Relaxed structures from a DFT study of SiH(NMe2)3 adsorbed on chlorinated monoclinic HfO2(-111), with 2.3 terminal Cl and 6.9 bridging Cl per nm²

They can include metastable forms and reference structures, such as a clean host or a free molecule. Learned potentials proposed many of the starting structures, and made any amorphous part.

A slab (C6Cl24H19Hf36N3O60Si), relaxed in r2SCAN+rVV10 with the first 42 atoms held:
149
Lattice="11.8704 0 0 -4.9449 11.0328 0 0 0 32" pbc="T T F"
Cl 4.511 2.11 5
Cl -1.092 5.788 5.001
Cl 5.171 9.465 5
Cl -0.351 2.509 5.469
Cl 5.913 6.187 5.468
Cl 0.31 9.863 5.469
Cl 7.944 3.608 5.684
Cl 2.34 7.286 5.684
Cl -3.265 10.963 5.684
Cl 7.888 0.628 5.99
Cl 2.283 4.305 5.99
Cl -3.322 7.982 5.99
O 10.39 0.469 7.192
Hf 9.594 2.335 7.177
O 4.785 4.146 7.191
Hf 3.989 6.012 7.177
O -0.821 7.824 7.192
Hf -1.616 9.69 7.177
Hf 3.752 2.41 7.281
Hf -1.853 6.087 7.281
Hf 4.412 9.765 7.281
O 4.139 0.48 7.472
O -1.466 4.158 7.473
O 4.799 7.835 7.473
Hf 6.124 0.074 7.667
Hf 0.519 3.752 7.667
Hf 6.784 7.429 7.666
O 1.78 2.051 7.759
O 8.045 5.729 7.76
O 2.44 9.406 7.759
Hf 0.452 0.42 7.875
Hf 6.717 4.098 7.874
Hf 1.112 7.775 7.874
O 5.896 2.092 8.122
O 0.29 5.77 8.122
O 6.556 9.447 8.122
O -0.585 2.196 8.509
O 5.681 5.873 8.509
O 0.076 9.551 8.509
O 8.383 2.891 8.671
O 2.777 6.569 8.671
O -2.828 10.246 8.671
O 3.76 2.922 9.389
O -1.845 6.599 9.388
O 4.42 10.276 9.387
O 6.624 0.191 9.748
O 1.021 3.868 9.748
O 7.283 7.545 9.747
O 0.229 0.289 9.985
O 6.494 3.967 9.985
O 0.889 7.644 9.986
Hf 5.439 2.032 10.283
Hf -0.166 5.711 10.284
Hf 6.1 9.386 10.283
O 4.192 0.409 10.449
O -1.411 4.087 10.449
O 4.85 7.764 10.45
Hf -0.272 2.314 10.623
Hf 5.992 5.993 10.623
Hf 0.385 9.673 10.627
Hf 8.529 3.48 10.664
Hf 2.922 7.154 10.668
Hf -2.682 10.832 10.668
O 9.673 1.692 10.829
O 4.066 5.367 10.83
O -1.538 9.046 10.83
Hf 8.43 0.061 10.978
Hf 2.824 3.737 10.983
Hf -2.782 7.418 10.98
O 1.756 1.818 11.296
O 8.02 5.499 11.293
O 2.411 9.176 11.295
O 7.24 1.911 11.51
O 1.633 5.583 11.52
O -3.971 9.265 11.511
O 4.495 2.836 11.887
O -1.107 6.523 11.883
O 5.155 10.194 11.882
O -0.119 2.904 12.641
O 6.143 6.585 12.642
O 8.851 3.59 12.745
O 0.528 10.262 12.652
O 3.238 7.262 12.752
O -2.361 10.942 12.753
O 7.978 0.003 13.139
O 2.373 3.674 13.149
O -3.233 7.358 13.143
Hf 1.549 1.672 13.413
Hf 7.814 5.358 13.41
Hf 2.203 9.036 13.41
O 0.202 0.059 13.498
O 6.476 3.744 13.497
O 0.87 7.411 13.513
Hf 7.736 2.027 13.557
Hf 2.128 5.697 13.573
Hf -3.479 9.379 13.571
O 9.718 1.623 13.809
O 4.112 5.297 13.809
O -1.491 8.977 13.817
Hf 4.503 3.365 13.989
Hf -1.104 7.047 13.988
Hf 5.156 10.724 13.987
O 3.459 1.626 14.14
Hf -1.351 3.446 14.132
O -2.139 5.308 14.111
Hf 4.908 7.121 14.134
O 4.116 8.985 14.117
Hf -0.694 10.797 14.164
Cl 6.002 1.479 15.24
Cl 0.381 5.144 15.27
Cl 6.633 8.813 15.255
Cl 0.311 2.166 15.607
Cl 6.578 5.84 15.607
Cl 0.998 9.534 15.605
Cl 8.606 3.265 15.809
Cl 2.99 6.932 15.819
Cl -2.676 10.584 15.784
Cl 3.798 3.674 16.293
Cl -1.829 7.332 16.29
Cl 4.448 11.02 16.294
H 4.423 0.56 17.346
H 2.232 1.749 17.892
H 6.508 3.309 17.857
H 7.082 1.643 18.093
H -0.539 9.061 18.23
H 1.128 8.535 18.513
C 6.641 2.506 18.598
H 1.051 0.681 18.673
Si 4.594 0.684 18.829
C 1.917 1.334 18.851
C 0.272 9.057 18.962
N 5.386 2.15 19.223
H 4.558 4.097 19.224
H 7.371 2.861 19.339
N 0.619 10.409 19.347
N 3.008 0.605 19.462
H 1.577 2.171 19.479
H -0.063 8.464 19.825
C 4.754 3.257 19.906
H 2.633 10.069 19.861
H 3.806 2.94 20.34
C 1.711 10.485 20.29
H 6.84 0.489 20.568
H 5.393 3.63 20.717
H -3.11 10.384 20.678
C 2.688 0.039 20.753
H -1.402 10.513 21.138
H 1.49 9.919 21.207
H 2.425 0.812 21.49

A slab (C6Cl24H19Hf36N3O60Si), relaxed in r2SCAN+rVV10 with the first 42 atoms held:
149
Lattice="11.8704 0 0 -4.9449 11.0328 0 0 0 32" pbc="T T F"
Cl 4.511 2.11 5
Cl -1.092 5.788 5.001
Cl 5.171 9.465 5
Cl -0.351 2.509 5.469
Cl 5.913 6.187 5.468
Cl 0.31 9.863 5.469
Cl 7.944 3.608 5.684
Cl 2.34 7.286 5.684
Cl -3.265 10.963 5.684
Cl 7.888 0.628 5.99
Cl 2.283 4.305 5.99
Cl -3.322 7.982 5.99
O 10.39 0.469 7.192
Hf 9.594 2.335 7.177
O 4.785 4.146 7.191
Hf 3.989 6.012 7.177
O -0.821 7.824 7.192
Hf -1.616 9.69 7.177
Hf 3.752 2.41 7.281
Hf -1.853 6.087 7.281
Hf 4.412 9.765 7.281
O 4.139 0.48 7.472
O -1.466 4.158 7.473
O 4.799 7.835 7.473
Hf 6.124 0.074 7.667
Hf 0.519 3.752 7.667
Hf 6.784 7.429 7.666
O 1.78 2.051 7.759
O 8.045 5.729 7.76
O 2.44 9.406 7.759
Hf 0.452 0.42 7.875
Hf 6.717 4.098 7.874
Hf 1.112 7.775 7.874
O 5.896 2.092 8.122
O 0.29 5.77 8.122
O 6.556 9.447 8.122
O -0.585 2.196 8.509
O 5.681 5.873 8.509
O 0.076 9.551 8.509
O 8.383 2.891 8.671
O 2.777 6.569 8.671
O -2.828 10.246 8.671
O 3.76 2.921 9.388
O -1.846 6.599 9.387
O 4.42 10.277 9.389
O 6.625 0.19 9.748
O 1.018 3.867 9.747
O 7.284 7.545 9.748
O 0.229 0.289 9.986
O 6.495 3.967 9.986
O 0.889 7.645 9.985
Hf 5.439 2.032 10.283
Hf -0.167 5.71 10.282
Hf 6.098 9.387 10.284
O 4.192 0.409 10.451
O -1.415 4.087 10.451
O 4.852 7.764 10.45
Hf -0.274 2.315 10.622
Hf 5.991 5.995 10.626
Hf 0.388 9.669 10.622
Hf 8.527 3.477 10.668
Hf 2.922 7.155 10.668
Hf -2.682 10.833 10.665
O 9.671 1.691 10.829
O 4.067 5.369 10.83
O -1.538 9.046 10.829
Hf 8.429 0.061 10.983
Hf 2.824 3.74 10.979
Hf -2.782 7.416 10.98
O 1.755 1.82 11.294
O 8.016 5.498 11.298
O 2.415 9.174 11.296
O 7.238 1.907 11.52
O 1.634 5.588 11.511
O -3.972 9.264 11.514
O 4.499 2.846 11.883
O -1.111 6.518 11.882
O 5.154 10.194 11.886
O -0.121 2.908 12.64
O 0.538 10.258 12.641
O 6.136 6.585 12.651
O -2.365 10.941 12.748
O 8.842 3.587 12.752
O 3.244 7.265 12.752
O 2.373 3.68 13.142
O -3.235 7.358 13.144
O 3.031 11.03 13.148
Hf 1.547 1.679 13.41
Hf 7.809 5.358 13.415
Hf 2.209 9.03 13.413
O 0.208 0.063 13.5
O 6.473 3.736 13.514
O 0.864 7.414 13.499
Hf 7.732 2.02 13.574
Hf 2.127 5.7 13.568
Hf -3.48 9.38 13.565
O 9.717 1.622 13.802
O 4.113 5.301 13.818
O -1.496 8.979 13.814
Hf 4.5 3.37 13.988
Hf -1.107 7.047 13.986
Hf 5.161 10.722 13.993
O 3.466 1.629 14.106
Hf -1.356 3.444 14.132
O -2.147 5.308 14.116
O 4.122 8.981 14.133
Hf -0.692 10.799 14.132
Hf 4.914 7.121 14.157
Cl 5.984 1.469 15.27
Cl 0.374 5.133 15.253
Cl 6.658 8.836 15.265
Cl 0.306 2.161 15.606
Cl 6.588 5.855 15.617
Cl 0.973 9.525 15.606
Cl 8.593 3.259 15.814
Cl 2.939 6.915 15.788
Cl -2.615 10.626 15.808
Cl 9.379 0.004 16.282
Cl 3.764 3.65 16.285
Cl -1.796 7.337 16.292
H 4.963 8.052 17.481
H 2.82 8.871 17.93
H 4.708 5.8 18.054
H 0.421 0.163 18.194
H -3.111 9.208 18.208
H 5.952 4.83 18.849
H 2.438 10.343 18.826
H 8.155 7.714 18.93
Si 5.42 8.372 18.864
C 2.798 9.309 18.927
H 10.734 0.122 19.033
C 5.203 5.617 19.008
C -3.697 8.797 19.038
N 6.826 9.333 19.044
C 6.812 10.783 19.06
N 5.817 6.829 19.506
H 2.062 8.758 19.53
N 4.117 9.275 19.517
H 4.45 5.219 19.703
H 0.378 0.138 19.963
H -3.166 9.046 19.968
H 7.243 5.914 20.758
C 6.434 6.656 20.803
C 4.163 9.841 20.848
H 3.849 10.894 20.842
H 6.861 7.596 21.153
H 5.179 9.798 21.245
H 3.502 9.304 21.543
H 5.712 6.308 21.556

A slab (C6Cl24H19Hf36N3O60Si), relaxed in r2SCAN+rVV10 with the first 42 atoms held:
149
Lattice="11.8704 0 0 -4.9449 11.0328 0 0 0 32" pbc="T T F"
Cl 4.511 2.11 5
Cl -1.092 5.788 5.001
Cl 5.171 9.465 5
Cl -0.351 2.509 5.469
Cl 5.913 6.187 5.468
Cl 0.31 9.863 5.469
Cl 7.944 3.608 5.684
Cl 2.34 7.286 5.684
Cl -3.265 10.963 5.684
Cl 7.888 0.628 5.99
Cl 2.283 4.305 5.99
Cl -3.322 7.982 5.99
O 10.39 0.469 7.192
Hf 9.594 2.335 7.177
O 4.785 4.146 7.191
Hf 3.989 6.012 7.177
O -0.821 7.824 7.192
Hf -1.616 9.69 7.177
Hf 3.752 2.41 7.281
Hf -1.853 6.087 7.281
Hf 4.412 9.765 7.281
O 4.139 0.48 7.472
O -1.466 4.158 7.473
O 4.799 7.835 7.473
Hf 6.124 0.074 7.667
Hf 0.519 3.752 7.667
Hf 6.784 7.429 7.666
O 1.78 2.051 7.759
O 8.045 5.729 7.76
O 2.44 9.406 7.759
Hf 0.452 0.42 7.875
Hf 6.717 4.098 7.874
Hf 1.112 7.775 7.874
O 5.896 2.092 8.122
O 0.29 5.77 8.122
O 6.556 9.447 8.122
O -0.585 2.196 8.509
O 5.681 5.873 8.509
O 0.076 9.551 8.509
O 8.383 2.891 8.671
O 2.777 6.569 8.671
O -2.828 10.246 8.671
O 3.759 2.922 9.389
O -1.846 6.598 9.388
O 4.42 10.275 9.388
O 6.624 0.19 9.747
O 1.02 3.868 9.748
O 7.283 7.545 9.747
O 0.229 0.289 9.986
O 6.494 3.967 9.985
O 0.89 7.644 9.986
Hf 5.438 2.032 10.282
Hf -0.166 5.711 10.283
Hf 6.1 9.386 10.284
O 4.192 0.409 10.451
O -1.412 4.087 10.451
O 4.851 7.764 10.451
Hf -0.273 2.314 10.623
Hf 5.992 5.992 10.623
Hf 0.387 9.671 10.624
Hf 8.529 3.479 10.665
Hf 2.922 7.154 10.668
Hf -2.683 10.832 10.669
O 9.673 1.691 10.829
O 4.066 5.368 10.829
O -1.538 9.047 10.827
Hf 8.43 0.06 10.979
Hf 2.822 3.739 10.982
Hf -2.783 7.419 10.98
O 1.755 1.819 11.297
O 8.02 5.498 11.294
O 2.414 9.175 11.295
O 7.239 1.909 11.511
O 1.632 5.585 11.52
O -3.972 9.264 11.516
O 4.495 2.841 11.884
O -1.107 6.524 11.882
O 5.157 10.196 11.884
O -0.122 2.902 12.644
O 6.143 6.585 12.642
O 0.535 10.261 12.646
O 8.849 3.586 12.746
O 3.238 7.262 12.753
O -2.365 10.94 12.752
O 7.978 0.002 13.142
O 2.37 3.676 13.146
O -3.234 7.356 13.141
Hf 1.549 1.674 13.414
Hf 7.814 5.356 13.41
Hf 2.204 9.034 13.413
O 0.206 0.057 13.509
O 6.475 3.742 13.496
O 0.87 7.411 13.511
Hf 7.735 2.025 13.56
Hf 2.127 5.697 13.575
Hf -3.476 9.376 13.575
O 9.717 1.622 13.814
O 4.112 5.298 13.807
O -1.489 8.977 13.807
Hf 4.502 3.366 13.985
Hf -1.106 7.045 13.984
Hf 5.159 10.723 13.991
O 3.464 1.626 14.121
Hf -1.351 3.442 14.138
O -2.137 5.303 14.103
Hf 4.91 7.121 14.134
O 4.119 8.985 14.119
Hf -0.692 10.796 14.15
Cl 5.997 1.477 15.243
Cl 0.375 5.154 15.275
Cl 6.64 8.815 15.263
Cl 0.32 2.171 15.611
Cl 6.569 5.836 15.607
Cl 0.982 9.529 15.608
Cl 8.593 3.266 15.811
Cl 2.989 6.934 15.818
Cl -2.637 10.6 15.802
Cl 3.749 3.666 16.276
Cl -1.884 7.335 16.265
Cl 4.454 11.024 16.294
H 4.697 0.691 17.527
H 5.851 2.709 17.934
H 0.496 7.842 18.118
H 2.62 8.991 18.14
H 2.573 1.348 18.248
H 7.409 2.821 18.774
Si 5.003 0.186 18.896
C 6.332 2.648 18.91
H -0.907 8.564 18.915
H 1.426 0.244 19.026
C 0.17 8.426 18.989
C 2.291 9.555 19.023
N 0.849 9.705 19.042
H 2.778 10.528 18.998
C 2.339 0.833 19.182
N 6.086 1.361 19.519
H 5.941 3.473 19.523
N -1.502 11.017 19.584
H 2.114 1.598 19.94
H 0.386 7.825 19.884
H 2.642 9.009 19.91
C 6.664 1.237 20.841
H 7.755 1.366 20.811
H -2.601 9.692 20.799
C -1.733 10.362 20.854
H -0.866 9.766 21.139
H 6.456 0.25 21.258
H 6.262 1.991 21.532
H 3.017 0.054 21.657

A slab (C6Cl24H19Hf36N3O60Si), relaxed in r2SCAN+rVV10 with the first 42 atoms held:
149
Lattice="11.8704 0 0 -4.9449 11.0328 0 0 0 32" pbc="T T F"
Cl 4.511 2.11 5
Cl -1.092 5.788 5.001
Cl 5.171 9.465 5
Cl -0.351 2.509 5.469
Cl 5.913 6.187 5.468
Cl 0.31 9.863 5.469
Cl 7.944 3.608 5.684
Cl 2.34 7.286 5.684
Cl -3.265 10.963 5.684
Cl 7.888 0.628 5.99
Cl 2.283 4.305 5.99
Cl -3.322 7.982 5.99
O 10.39 0.469 7.192
Hf 9.594 2.335 7.177
O 4.785 4.146 7.191
Hf 3.989 6.012 7.177
O -0.821 7.824 7.192
Hf -1.616 9.69 7.177
Hf 3.752 2.41 7.281
Hf -1.853 6.087 7.281
Hf 4.412 9.765 7.281
O 4.139 0.48 7.472
O -1.466 4.158 7.473
O 4.799 7.835 7.473
Hf 6.124 0.074 7.667
Hf 0.519 3.752 7.667
Hf 6.784 7.429 7.666
O 1.78 2.051 7.759
O 8.045 5.729 7.76
O 2.44 9.406 7.759
Hf 0.452 0.42 7.875
Hf 6.717 4.098 7.874
Hf 1.112 7.775 7.874
O 5.896 2.092 8.122
O 0.29 5.77 8.122
O 6.556 9.447 8.122
O -0.585 2.196 8.509
O 5.681 5.873 8.509
O 0.076 9.551 8.509
O 8.383 2.891 8.671
O 2.777 6.569 8.671
O -2.828 10.246 8.671
O 3.76 2.921 9.387
O -1.845 6.598 9.387
O 4.42 10.277 9.389
O 6.626 0.19 9.748
O 1.018 3.868 9.747
O 7.284 7.545 9.747
O 0.229 0.289 9.985
O 6.495 3.966 9.986
O 0.889 7.645 9.985
Hf 5.44 2.033 10.282
Hf -0.166 5.71 10.284
Hf 6.098 9.387 10.283
O 4.194 0.409 10.449
O 4.851 7.764 10.449
O -1.414 4.086 10.45
Hf -0.273 2.315 10.623
Hf 5.991 5.994 10.625
Hf 0.388 9.67 10.623
Hf 8.527 3.476 10.668
Hf 2.922 7.155 10.668
Hf -2.681 10.835 10.664
O 9.672 1.69 10.831
O 4.067 5.37 10.828
O -1.537 9.047 10.83
Hf 8.429 0.059 10.983
Hf 2.823 3.741 10.979
Hf -2.78 7.416 10.978
O 1.755 1.821 11.293
O 8.018 5.497 11.295
O 2.415 9.175 11.297
O 7.238 1.906 11.518
O 1.634 5.588 11.513
O -3.97 9.266 11.511
O 4.498 2.846 11.881
O -1.109 6.519 11.883
O 5.155 10.19 11.887
O -0.124 2.906 12.642
O 6.137 6.585 12.646
O 0.539 10.26 12.643
O -2.36 10.944 12.746
O 8.844 3.584 12.751
O 3.241 7.266 12.753
O 2.37 3.68 13.142
O -3.231 7.358 13.139
O 3.032 11.03 13.15
Hf 1.549 1.679 13.411
Hf 7.809 5.357 13.411
Hf 2.208 9.03 13.415
O 0.209 0.064 13.499
O 6.475 3.733 13.506
O 0.863 7.415 13.504
Hf 7.733 2.02 13.572
Hf 2.125 5.7 13.572
Hf -3.475 9.381 13.559
O 9.716 1.62 13.812
O 4.112 5.3 13.806
O -1.493 8.979 13.816
Hf 4.502 3.37 13.983
Hf -1.11 7.047 13.99
Hf 5.163 10.72 13.993
O 3.469 1.63 14.107
Hf -1.356 3.443 14.135
O -2.148 5.307 14.115
O 4.117 8.982 14.142
Hf -0.691 10.8 14.136
Hf 4.91 7.12 14.153
Cl 6.662 8.819 15.237
Cl 5.986 1.47 15.271
Cl 0.367 5.142 15.259
Cl 0.316 2.168 15.605
Cl 6.582 5.845 15.602
Cl 0.975 9.523 15.611
Cl 8.591 3.258 15.817
Cl 2.947 6.907 15.793
Cl -2.619 10.627 15.806
Cl 3.768 3.661 16.279
Cl -1.832 7.341 16.292
Cl 4.482 11.028 16.3
H 5.147 7.95 17.437
H 3.051 8.909 17.93
H 6.768 9.745 17.976
H 6.062 4.211 18.185
H -3.431 9.233 18.287
H 7.25 5.481 18.538
C 7.445 9.349 18.737
C 6.376 4.957 18.928
Si 5.368 7.568 18.864
H 3.755 4.474 19.006
C 2.903 8.885 19.009
N 5.306 5.891 19.217
N 6.955 8.084 19.245
H 2.014 8.27 19.222
H 2.682 9.909 19.338
H -4.349 10.104 19.532
C 4.112 5.234 19.71
N 4.088 8.38 19.663
H 6.68 4.411 19.832
H 3.315 5.962 19.861
H -3.086 7.32 19.96
C 7.774 7.56 20.317
H 4.307 4.734 20.669
H 7.332 6.653 20.728
H 7.879 8.288 21.134
C 4.025 8.416 21.107
H 3.207 7.797 21.504
H 4.959 8.048 21.538
H 3.868 9.441 21.468
